Relaxed structures: amorphous SiO2/HfO2 with an oxide layer of 75% Ge and 25% Hg

Each slab has the added oxide between SiO2 below and HfO2 above. Learned potentials melted, quenched and relaxed it. DFT then relaxed only its middle, for up to 12 steps.

A slab (Ge6Hf24Hg2O110Si24), relaxed in r2SCAN:
166
Lattice="10.5 0 0 0 10.5 0 0 0 29" pbc="T T F"
O 3.003 5.303 5.176
O 2.218 7.992 5.209
O 0.328 6.162 5.409
O 0.389 10.054 5.446
O 3.007 0.001 5.739
O 3.948 2.685 5.729
Si 1.937 6.441 5.714
O 8.006 0.011 5.867
O 9.13 8.247 5.935
Si 4.059 4.326 6.022
O 5.602 4.932 5.956
Si 1.809 9.397 5.971
O 8.254 5.712 6.173
Si 9.46 9.825 6.23
Si 9.542 6.713 6.287
Si 3.913 1.186 6.448
O 5.473 0.71 6.604
Si 6.841 5.403 6.953
Si 6.946 0.243 7.11
O 2.064 6.485 7.339
O 3.537 4.511 7.502
O 1.465 8.93 7.534
O 9.767 10.467 7.72
O 6.519 6.773 7.776
O 10.076 6.903 7.813
O 3.166 1.264 7.894
O 7.048 4.171 8.008
O 6.835 9.361 7.98
O 7.665 1.368 8.061
Si 1.074 7.456 8.174
Si 9.141 1.09 8.736
Si 6.793 7.977 8.835
O 10.055 2.446 8.972
Si 3.916 4.516 9.088
Si 3.11 1.909 9.34
O 1.851 2.895 9.378
O 4.299 2.982 9.498
Si 6.705 4.387 9.578
O 5.3 5.203 9.594
O 5.392 8.108 9.672
O 1.432 7.416 9.764
O 8.022 7.966 9.835
O 2.736 5.204 9.919
Si 0.457 3.114 10.148
O 9.119 0.37 10.193
O 7.821 5.342 10.213
O 5.974 0.563 10.264
O 3.256 0.767 10.487
O 6.778 3.097 10.525
O 10.277 4.569 10.469
Si 2.304 6.482 10.792
Si 4.641 0.352 11.215
Si 5.014 7.949 11.226
Si 6.534 1.732 11.301
Si 9.042 5.279 11.251
O 3.668 7.101 11.398
Si 7.909 7.861 11.452
O 0.805 2.483 11.593
Si 8.879 0.204 11.793
O 9.117 6.827 11.789
O 6.393 7.384 11.926
O 4.599 9.395 11.865
O 1.413 6.042 12.057
O 8.127 9.297 12.096
O 7.836 1.399 12.163
O 5.205 1.503 12.274
O 10.162 0.27 12.69
O 8.639 4.531 12.654
Si 1.643 2.686 12.981
O 3.217 3.091 13.001
Si 1.287 5.56 13.602
O 0.901 3.975 13.69
O 1.69 1.246 13.765
Ge 8.905 5.367 14.17
O 10.417 6.241 14.228
Ge 0.243 0.386 14.387
O 2.591 5.968 14.401
Hg 3.962 1.911 14.54
O 10.414 9.175 14.703
O 7.999 6.807 14.785
O 9.886 1.827 14.909
O 3.073 8.348 15.305
O 8.513 4.273 15.436
Hg 6.129 6.377 15.449
O 4.181 0.454 16.033
Ge 2.772 6.722 16.016
Hf 9.49 8.11 16
O 1.289 0.238 16.105
Ge 9.165 2.792 16.138
Ge 2.803 9.854 16.083
O 4.377 5.756 16.196
O 8.135 9.391 16.401
O 1.094 6.413 16.573
O 7.809 1.931 16.681
O 10.113 3.497 17.502
O 10.387 8.778 17.682
Hf 7.648 0.266 17.8
O 3.183 7.076 17.843
O 9.187 6.339 17.912
O 2.752 9.536 17.861
O 5.934 9.606 18.005
O 5.912 1.613 18.096
O 2.594 4.508 18.1
O 6.308 4.47 18.078
O 6.322 6.857 18.106
O 9.642 0.935 18.203
O 2.6 1.546 18.181
Hf 0.682 5.236 18.17
Hf 0.95 0.158 18.338
Hf 4.472 5.499 18.357
Hf 4.375 0.378 18.456
Ge 7.66 5.608 18.632
O 8.063 9.229 19.374
Hf 9.646 2.588 19.511
Hf 6.231 2.912 19.541
O 8.169 4.088 19.533
Hf 9.722 8.036 19.466
Hf 2.718 8.117 19.525
Hf 6.194 8.292 19.528
Hf 2.601 2.974 19.581
O 4.436 3.98 19.723
O 0.89 6.658 19.732
O 0.741 3.933 19.763
O 0.973 9.251 19.833
O 4.33 9.31 19.86
O 0.886 1.448 20.017
O 7.835 1.548 19.964
O 4.401 6.734 20.001
O 7.894 6.745 20.048
O 4.378 1.532 20.093
O 2.648 2.63 21.671
O 6.146 2.631 21.667
O 9.647 2.632 21.668
O 2.649 7.878 21.654
O 6.152 7.881 21.653
O 9.655 7.878 21.651
O 6.15 5.352 21.846
O 2.65 0.103 21.858
O 6.149 0.105 21.862
O 9.652 0.105 21.855
O 2.652 5.349 21.854
O 9.651 5.351 21.851
Hf 0.9 1.219 22.15
Hf 0.902 6.466 22.134
Hf 4.401 6.467 22.133
Hf 7.901 6.469 22.132
Hf 4.399 1.22 22.154
Hf 7.901 1.22 22.151
Hf 6.15 3.887 23.247
Hf 9.649 3.885 23.25
Hf 2.65 9.127 23.242
Hf 6.151 9.129 23.243
Hf 9.652 9.128 23.239
Hf 2.651 3.884 23.252
O 0.896 2.585 23.624
O 4.402 2.588 23.627
O 7.898 2.59 23.623
O 0.9 7.83 23.61
O 4.404 7.835 23.605
O 7.903 7.836 23.605
O 0.901 5.028 23.668
O 4.402 5.033 23.668
O 7.897 5.034 23.666
O 0.9 10.272 23.671
O 4.397 10.276 23.677
O 7.903 10.276 23.672

A slab (Ge6Hf24Hg2O110Si24), relaxed in r2SCAN:
166
Lattice="10.5 0 0 0 10.5 0 0 0 29" pbc="T T F"
O 2.867 2.865 5.332
O 5.545 3.432 5.299
O 0.218 3.483 5.294
O 0.972 0.906 5.431
O 7.656 1.917 5.368
O 0.403 8.743 5.488
O 8.999 10.304 5.487
O 10.279 6.094 5.605
O 8.203 4.44 5.704
Si 1.363 2.436 5.821
Si 7.058 3.302 5.916
O 2.228 7.192 6.017
Si 0.024 10.211 6.009
Si 9.795 4.607 6.055
Si 7.805 0.562 6.233
Si 4.264 2.882 6.179
Si 0.621 7.326 6.228
O 6.435 10.212 6.228
O 4.045 9.175 6.478
O 4.459 1.349 6.707
Si 3.308 7.849 7.026
Si 5.028 10.358 7.011
O 4.31 6.599 7.316
O 1.403 2.57 7.443
O 4.238 3.925 7.436
O 6.815 3.069 7.487
O 0.079 10.281 7.646
O 10.083 4.404 7.666
O 8.265 0.832 7.778
O 2.075 5.135 7.848
O 0.199 7.421 7.812
Si 3.682 5.298 8.07
Si 1.043 3.939 8.242
O 2.537 8.238 8.415
O 5.268 10.115 8.59
Si 9.358 0.05 8.699
O 8.656 9.118 9.022
Si 6.508 3.215 9.062
Si 1.134 7.793 9.088
O 6.448 4.806 9.354
O 3.913 5.585 9.65
O 5.201 2.508 9.77
O 1.393 3.622 9.758
O 7.766 2.644 9.896
O 9.863 0.841 10.01
O 1.261 6.506 10.088
O 7.767 6.811 10.107
Si 5.212 9.578 10.104
O 4.41 8.187 10.2
O 0.676 8.927 10.163
Si 7.996 8.4 10.303
Si 6.894 5.589 10.695
O 6.678 9.238 10.675
Si 4.286 6.692 10.772
O 4.572 0.249 11.004
O 9.708 4.044 10.951
Si 4.876 1.827 11.225
Si 0.754 3.706 11.221
Si 8.36 3.215 11.287
O 5.649 6.232 11.499
O 8.995 8.477 11.538
Si 10.183 1.145 11.586
Si 1.626 6.413 11.677
Si 0.046 8.817 11.693
O 0.878 2.209 11.815
O 7.453 4.497 11.778
O 3.185 6.701 11.941
O 3.614 2.435 12.053
O 1.355 4.893 12.13
O 8.849 1.913 12.16
O 6.207 2.059 12.165
O 0.163 10.3 12.331
O 0.805 7.588 12.441
Ge 3.23 2.237 13.787
Ge 6.253 1.81 13.915
O 9.195 8.546 14.032
O 5.977 0.145 14.155
Hg 9.365 6.55 14.316
O 3.185 0.604 14.36
O 4.875 2.962 14.399
O 1.899 3.089 14.37
O 9.813 4.617 14.454
Hg 5.366 5.093 14.501
O 7.584 2.606 14.711
O 5.93 7.124 14.85
Hf 5.172 9.178 15.265
O 3.338 8.467 15.352
O 2.039 5.585 15.495
Ge 9.475 9.393 15.518
Hf 0.704 4.108 15.648
O 8.332 0.202 15.762
O 0.619 9.857 15.788
Ge 8.58 1.905 16.003
Hf 2.484 0.006 16.19
O 10.279 2.199 16.346
O 7.503 5.458 16.284
O 8.765 8.125 16.587
Ge 6.356 6.767 16.686
Hf 2.69 6.948 16.694
O 4.536 10.391 16.723
O 4.694 6.04 16.901
O 6.006 8.497 17.015
O 2.622 1.815 17.071
O 0.718 6.96 17.301
O 8.019 2.579 17.538
O 10.201 4.539 17.508
O 2.663 9.023 17.798
Ge 9.821 7.823 17.932
Hf 8.075 4.94 18.198
O 2.746 5.685 18.326
O 6.672 6.438 18.485
O 10.255 9.349 18.527
Hf 4.836 9.448 18.603
Hf 10.155 2.329 18.672
O 6.407 3.977 18.945
O 6.112 0.429 18.97
Hf 2.751 2.181 18.999
Hf 4.789 5.566 19.003
O 1.085 0.944 19.1
Hf 0.88 5.612 19.102
O 9.272 6.585 19.066
O 1.259 3.533 19.258
Hf 7.056 2.039 19.399
O 8.836 1.01 19.497
O 4.348 7.56 19.488
Hf 1.509 9.36 19.471
O 3.519 0.273 19.583
O 8.978 3.744 19.642
O 3.918 3.761 19.599
O 1.38 7.437 19.814
O 0.007 2.172 21.202
O 5.256 2.171 21.201
O 0.009 5.673 21.203
O 5.259 5.673 21.203
O 0.008 9.171 21.202
O 5.258 9.171 21.203
O 2.729 2.17 21.397
O 7.98 2.169 21.396
O 2.729 5.668 21.398
O 7.98 5.668 21.398
O 2.73 9.167 21.398
O 7.98 9.169 21.398
Hf 3.843 0.419 21.685
Hf 9.094 0.419 21.685
Hf 3.843 3.918 21.686
Hf 9.095 3.918 21.686
Hf 3.845 7.418 21.687
Hf 9.094 7.42 21.686
Hf 1.258 2.167 22.786
Hf 6.507 2.167 22.786
Hf 1.258 5.667 22.788
Hf 6.508 5.667 22.788
Hf 1.258 9.166 22.788
Hf 6.508 9.167 22.786
O 2.403 0.417 23.208
O 5.211 0.422 23.159
O 7.653 0.417 23.209
O 10.462 0.421 23.159
O 2.404 3.917 23.212
O 5.212 3.921 23.158
O 7.654 3.917 23.21
O 10.461 3.921 23.16
O 2.403 7.415 23.21
O 5.211 7.421 23.161
O 7.652 7.417 23.21
O 10.461 7.423 23.162

A slab (Ge6Hf24Hg2O110Si24), relaxed in r2SCAN:
166
Lattice="10.5 0 0 0 10.5 0 0 0 29" pbc="T T F"
O 1.528 5.65 5.278
O 10.086 7.745 5.377
O 4.692 8.739 5.418
O 2.846 0.21 5.526
O 2.357 2.89 5.479
O 7.409 8.107 5.465
O 0.362 1.265 5.553
O 3.949 4.829 5.902
O 2.122 8.178 5.897
O 8.904 10.155 5.947
Si 1.901 1.433 6.041
Si 2.369 4.428 6.032
Si 0.961 7.053 5.959
Si 8.849 8.543 6.098
Si 3.306 9.261 6.125
O 8.444 2.309 6.178
O 6.804 4.389 6.191
Si 5.981 8.136 6.229
Si 9.491 1.085 6.398
Si 5.364 5.053 6.672
O 5.612 6.641 6.712
Si 8.04 3.655 7.002
O 9.398 4.539 7.254
O 1.598 4.3 7.488
O 0.579 6.617 7.476
O 6.166 9.104 7.536
O 1.927 1.31 7.674
O 8.875 8.168 7.672
O 3.611 9.394 7.724
O 9.86 1.13 7.985
Si 0.256 5.11 7.991
O 5.057 4.369 8.103
O 7.438 3.297 8.479
Si 4.966 9.235 8.615
Si 0.757 1.27 8.79
Si 5.976 3.535 9.124
O 5.143 2.197 9.339
Si 8.886 8.181 9.326
O 5.032 7.886 9.459
O 0.269 5.097 9.588
O 1.014 10.411 9.611
O 8.134 9.572 9.749
O 2.433 8.18 9.83
O 4.808 10.339 9.773
O 0.559 2.372 9.932
O 10.373 8.153 9.951
O 8.202 6.959 10.239
Si 4.446 1.26 10.424
Si 1.179 9.01 10.367
Si 3.825 7.734 10.517
O 2.909 1.698 10.645
O 6.197 4.175 10.562
O 3.814 6.136 10.721
Si 1.514 2.223 11.247
Si 0.458 5.032 11.186
Ge 8.028 10.113 11.394
O 7.592 1.288 11.616
O 1.461 3.792 11.713
O 9.435 5.075 11.736
Si 8.311 6.277 11.738
O 5.014 1.359 11.924
O 1.419 6.142 11.861
O 3.942 8.58 11.876
O 1.417 9.319 11.957
Si 5.949 4.424 12.126
Ge 3.113 5.583 12.175
O 6.779 9.139 12.152
O 9.549 9.947 12.182
O 6.876 5.753 12.336
O 0.992 1.338 12.47
O 4.353 4.363 12.487
Si 6.403 1.641 12.681
O 8.879 7.282 12.899
O 6.57 3.208 13.039
Si 0.301 10.475 13.069
O 3.314 6.616 13.544
Hf 2.824 8.693 13.51
Ge 6.428 9.418 13.849
O 6.449 0.683 14.012
O 0.981 9.441 14.205
O 5.185 8.347 14.39
O 9.993 0.648 14.462
Si 8.635 7.531 14.478
O 3.435 10.304 14.5
O 7.862 8.926 14.737
O 7.739 6.27 15.061
O 4.524 4.778 15.302
Hg 8.977 2.127 15.408
Hf 4.466 6.736 15.406
O 9.959 7.726 15.419
O 2.612 7.514 15.612
O 10.283 5.127 15.726
O 3.839 2.073 15.997
Ge 3.35 0.403 16.126
Ge 8.617 5.222 16.148
Hf 0.023 9.742 16.075
Hf 1.034 6.587 16.418
O 8.086 3.591 16.547
Ge 3.812 3.736 16.5
O 1.663 0.351 16.799
O 2.204 4.419 16.837
O 9.195 0.327 17.002
O 4.393 10.018 17.201
O 4.824 6.884 17.297
O 0.792 8.412 17.484
O 8.295 5.769 17.786
O 4.842 3.956 17.906
O 8.003 8.765 18.118
O 0.097 2.413 18.349
O 1.009 6.053 18.302
O 7.38 2.008 18.682
Hf 1.329 4.01 18.741
Hf 8.2 0.115 18.783
Hf 8.148 3.797 18.812
Hf 1.248 0.879 18.905
Hf 4.615 8.943 18.89
O 2.596 2.313 18.971
Hf 4.683 5.826 19.037
Hg 4.929 2.041 19.176
Hf 8.015 7.192 19.23
O 3.284 7.432 19.276
O 5.998 7.475 19.445
Hf 1.203 7.77 19.409
O 2.737 9.911 19.536
O 6.203 10.167 19.546
O 9.865 4.47 19.601
O 2.98 4.822 19.643
O 6.574 4.818 19.574
O 10.047 10.318 19.576
O 9.83 7.628 19.865
O 1.151 0.928 21.198
O 4.652 0.927 21.2
O 8.154 0.929 21.199
O 1.154 6.176 21.197
O 4.653 6.177 21.195
O 8.152 6.179 21.197
O 4.655 3.65 21.394
O 1.156 3.651 21.393
O 8.154 3.652 21.393
O 1.159 8.901 21.395
O 4.655 8.9 21.395
O 8.155 8.902 21.394
Hf 2.905 4.765 21.681
Hf 6.405 4.766 21.681
Hf 9.905 4.765 21.68
Hf 2.907 10.015 21.685
Hf 6.405 10.016 21.684
Hf 9.906 10.015 21.682
Hf 1.155 2.179 22.782
Hf 4.655 2.18 22.784
Hf 8.155 2.18 22.782
Hf 1.156 7.429 22.781
Hf 4.654 7.427 22.782
Hf 8.154 7.429 22.781
O 2.903 0.887 23.154
O 6.405 0.887 23.154
O 9.905 0.883 23.154
O 2.905 3.328 23.211
O 6.405 3.327 23.208
O 9.905 3.325 23.205
O 2.907 6.136 23.151
O 6.403 6.136 23.151
O 9.904 6.133 23.152
O 2.905 8.577 23.213
O 6.405 8.576 23.21
O 9.905 8.573 23.205

A slab (Ge6Hf24Hg2O110Si24), relaxed in r2SCAN:
166
Lattice="10.5 0 0 0 10.5 0 0 0 29" pbc="T T F"
O 2.196 9.582 5.152
O 3.457 1.497 5.291
O 4.907 9.695 5.31
O 2.229 6.995 5.437
O 3.56 4.339 5.534
O 10.252 8.343 5.667
Si 3.481 10.419 5.722
Si 1.383 8.343 5.871
O 7.583 8.795 5.922
Si 3.714 2.834 6.221
Si 2.72 5.62 6.201
O 10.402 2.577 6.432
Si 6.082 9.27 6.387
O 9.355 0.16 6.507
O 1.267 4.969 6.521
Si 9.071 9.065 6.578
O 5.261 2.635 6.741
O 6.335 0.138 7.202
Si 0.986 3.529 7.195
Si 9.438 1.567 7.288
O 2.467 2.821 7.318
O 5.471 8.047 7.251
O 7.912 2.169 7.441
O 3.667 6.087 7.447
O 3.37 10.364 7.362
O 1.453 8.596 7.477
Si 6.341 1.71 7.557
O 9.073 8.654 8.166
Si 4.519 7.212 8.259
Si 2.511 9.425 8.38
O 0.241 3.894 8.569
O 10.253 1.353 8.682
O 9.43 6.233 8.907
O 3.45 8.221 8.97
O 5.962 1.841 9.106
O 5.271 6.427 9.433
Si 8.931 7.673 9.461
O 1.838 10.387 9.453
Si 10.298 5.049 9.573
Si 0.722 0.969 9.898
O 7.442 7.577 10.107
O 1.124 5.679 10.24
Si 6.38 1.574 10.63
O 1.482 2.209 10.676
O 9.414 4.354 10.714
Si 6.291 6.571 10.67
O 9.852 8.048 10.755
O 6.769 0.038 10.919
O 10.327 0.266 11.038
O 6.892 5.106 10.968
O 7.602 2.544 11.077
O 5.054 2.064 11.429
Si 8.014 4.046 11.438
Si 1.6 5.691 11.777
O 3.161 6.061 11.751
O 5.602 7.129 12.057
Si 1.56 2.663 12.244
O 1.228 4.233 12.425
Si 10.043 7.81 12.352
O 2.028 10.048 12.423
Si 0.483 0.04 12.497
O 0.837 6.866 12.605
Hg 6.858 9.882 12.799
Si 4.531 1.891 12.919
O 3.03 2.526 12.957
O 8.297 4.174 13.023
Ge 4.124 6.816 12.999
O 8.8 7.009 13.023
O 0.579 1.605 13.084
O 10.15 9.27 13.09
O 4.383 0.321 13.291
O 3.625 8.353 13.65
Si 3.102 9.873 13.651
O 5.624 2.557 13.912
Ge 8.524 5.587 14.003
O 3.841 5.725 14.321
O 6.943 5.942 14.628
O 6.7 9.321 14.696
O 2.404 10.378 15.021
O 9.575 5.009 15.245
Hg 2.09 1.843 15.409
O 9.044 10.459 15.412
Ge 6.033 2.597 15.622
O 1.731 3.864 15.701
Si 7.838 9.383 15.821
O 7.781 2.454 15.895
O 5.349 4.214 16.062
Hf 3.261 5.284 16.16
Ge 6.317 5.731 16.207
O 1.488 6.314 16.245
O 8.235 7.916 16.319
O 4.943 1.574 16.453
Ge 0.275 5.023 16.486
O 4.917 6.722 16.54
Ge 8.632 1.115 16.704
O 7.425 10.364 17.221
O 7.225 5.664 17.678
O 10.037 1.176 17.765
O 0.069 3.807 17.797
O 10.074 6.164 17.868
O 3.09 3.614 18.009
O 3.041 6.166 18.117
O 2.994 8.686 18.118
O 2.859 1.047 18.157
O 10.128 8.697 18.224
O 6.434 3.092 18.281
Hf 8.409 7.436 18.307
Hf 4.665 2.21 18.366
Hf 1.292 7.431 18.424
O 6.501 8.298 18.38
Hf 1.258 2.189 18.48
Hf 4.669 7.48 18.488
O 4.97 0.573 19.486
Hf 6.746 4.541 19.569
O 5.006 5.851 19.619
Hf 6.669 9.951 19.63
Hf 2.986 10.057 19.617
O 8.215 0.638 19.715
Hf 3.114 4.812 19.689
Hf 9.99 4.803 19.657
Hf 9.908 10.133 19.663
O 1.26 5.963 19.835
O 8.351 5.982 19.797
O 1.125 0.711 19.859
O 1.342 3.404 20.088
O 4.664 3.387 20.143
O 8.455 3.492 20.122
O 8.363 8.636 20.088
O 1.39 8.661 20.098
O 4.659 8.683 20.143
O 3.063 4.575 21.77
O 6.566 4.577 21.769
O 10.064 4.576 21.769
O 3.061 9.824 21.75
O 6.563 9.824 21.753
O 10.064 9.825 21.751
O 3.068 2.051 21.959
O 6.567 2.053 21.961
O 10.066 2.054 21.96
O 3.066 7.299 21.954
O 6.565 7.298 21.953
O 10.064 7.298 21.952
Hf 1.315 8.416 22.235
Hf 4.816 8.415 22.235
Hf 8.316 8.414 22.236
Hf 1.317 3.167 22.255
Hf 4.816 3.167 22.256
Hf 8.316 3.169 22.255
Hf 3.066 0.577 23.338
Hf 6.567 0.579 23.34
Hf 10.066 0.579 23.338
Hf 3.065 5.836 23.349
Hf 6.565 5.835 23.35
Hf 10.065 5.834 23.348
O 1.313 4.543 23.724
O 4.815 4.543 23.724
O 8.314 4.543 23.724
O 1.317 9.79 23.704
O 4.814 9.79 23.702
O 8.318 9.788 23.703
O 1.317 1.728 23.775
O 4.818 1.728 23.778
O 8.316 1.727 23.777
O 1.314 6.984 23.769
O 4.815 6.985 23.771
O 8.315 6.984 23.77

A slab (Ge6Hf24Hg2O110Si24), relaxed in r2SCAN:
166
Lattice="10.5 0 0 0 10.5 0 0 0 29" pbc="T T F"
O 2.8 1.732 5.096
O 3.78 4.45 5.189
O 2.109 9.531 5.329
O 5.702 6.305 5.444
O 2.849 6.98 5.521
Si 4.111 5.93 5.84
Si 3.501 2.99 5.878
O 8.087 7.658 5.915
Si 2.239 0.499 6.027
O 0.204 7.961 6.227
Si 1.842 8.138 6.17
O 8.111 5.045 6.317
Si 7.133 6.383 6.316
O 4.866 2.257 6.369
O 9.102 10.183 6.432
O 0.777 1.049 6.454
O 8.94 2.442 6.742
Si 9.228 8.556 6.684
Si 9.775 1.052 7.041
O 2.535 3.349 7.143
O 3.264 0.193 7.308
Si 8.142 3.76 7.342
O 4.159 5.885 7.464
O 6.579 3.515 7.62
O 2.259 8.384 7.739
Si 5.511 2.351 7.843
O 6.653 6.576 7.859
O 4.837 8.443 7.873
Si 3.508 9.333 8.202
Si 5.133 6.892 8.307
O 8.918 8.432 8.275
O 6.283 1.079 8.489
O 9.939 0.973 8.661
Si 2.794 3.078 8.712
O 4.367 2.756 8.912
O 8.663 4.085 8.853
O 1.89 1.795 9.166
O 2.378 4.322 9.649
O 3.587 9.744 9.726
Si 0.446 1.583 9.846
O 4.76 6.588 9.834
Si 8.473 8.746 9.79
Si 6.888 0.934 9.979
O 7.957 10.257 9.981
O 6.266 4.519 10.088
Si 7.757 3.883 10.208
O 7.255 7.812 10.32
O 7.558 2.301 10.439
O 10.418 2.873 10.619
O 9.732 8.591 10.778
O 5.649 0.597 10.932
Si 5.278 5.479 10.908
Si 4.47 10.028 11.05
Si 2.485 4.45 11.266
O 0.844 0.774 11.431
O 8.268 4.563 11.589
O 4.043 4.731 11.61
O 5.059 8.661 11.627
Si 6.433 7.823 11.738
O 1.55 5.659 11.803
O 3.388 0.173 12.01
O 2.094 3.122 12.083
O 6.031 6.299 12.082
O 1.358 8.822 12.185
Si 10.258 8.503 12.297
Ge 0.444 2.514 12.421
Si 1.889 10.322 12.382
O 9.223 2.125 12.741
O 10.049 7.013 12.86
O 7.343 8.418 12.887
Ge 8.628 3.715 13.065
Si 0.62 5.843 13.123
O 10.238 4.476 13.335
O 9.643 9.574 13.364
O 7.219 0.625 13.863
O 1.941 0.106 13.964
Ge 8.004 9.578 13.99
O 0.776 2.303 14.177
O 7.502 3.486 14.378
O 1.489 6.256 14.423
O 3.292 2.438 14.813
Si 1.952 1.477 14.858
Hg 3.204 5.48 15.016
Ge 7.367 1.851 15.12
O 4.984 9.737 15.26
O 7.751 8.837 15.559
O 4.813 4.632 15.871
O 5.816 1.885 15.97
Ge 4.43 2.929 16.033
Hg 3.228 8.97 16.057
O 8.544 1.316 16.24
O 1.812 0.945 16.345
Ge 6.131 8.857 16.27
O 5.272 7.319 16.436
O 3.911 2.595 17.697
O 2.55 7.992 17.763
O 6.381 9.836 17.792
O 10.472 2.263 18.041
O 7.019 4.856 18.108
Hf 5.381 6.135 18.081
O 7.138 7.386 18.11
O 10.313 7.467 18.141
Hf 8.824 1.13 18.243
O 10.451 5 18.172
O 3.384 5.342 18.165
O 10.399 10.226 18.153
Hf 1.544 0.937 18.306
O 6.941 1.959 18.348
O 3.432 10.455 18.271
Hf 5.181 1.021 18.512
Hf 1.549 6.348 18.519
Hf 8.723 6.231 18.596
O 4.978 7.687 19.411
O 1.888 2.497 19.603
Hf 0.017 3.58 19.605
Hf 3.498 3.785 19.59
Hf 6.874 8.773 19.611
Hf 3.305 8.885 19.595
Hf 10.345 8.851 19.638
Hf 6.95 3.519 19.669
O 8.784 2.482 19.845
O 5.071 2.447 19.949
O 8.478 10.192 19.864
O 5.237 4.984 20.015
O 1.638 7.653 20.032
O 8.676 4.947 20.131
O 1.692 4.973 20.105
O 8.649 7.659 20.055
O 1.602 10.207 20.066
O 5.239 10.188 20.104
O 3.41 3.822 21.744
O 6.91 3.821 21.746
O 10.41 3.823 21.747
O 3.411 9.071 21.744
O 6.91 9.072 21.745
O 10.409 9.073 21.744
O 3.41 1.098 21.94
O 6.911 1.099 21.942
O 10.41 1.1 21.941
O 3.41 6.349 21.942
O 6.912 6.348 21.941
O 10.412 6.351 21.938
Hf 1.66 5.237 22.229
Hf 5.16 5.237 22.229
Hf 8.661 5.236 22.229
Hf 1.659 10.487 22.226
Hf 5.16 10.486 22.229
Hf 8.659 10.488 22.229
Hf 3.411 2.572 23.328
Hf 6.91 2.574 23.33
Hf 10.411 2.572 23.33
Hf 3.411 7.822 23.329
Hf 6.912 7.821 23.328
Hf 10.411 7.821 23.327
O 1.663 3.867 23.701
O 5.156 3.867 23.702
O 8.657 3.868 23.704
O 1.659 9.117 23.7
O 5.16 9.117 23.702
O 8.659 9.117 23.702
O 1.659 1.426 23.752
O 5.16 1.426 23.753
O 8.661 1.428 23.754
O 1.659 6.676 23.754
O 5.161 6.676 23.754
O 8.663 6.676 23.754
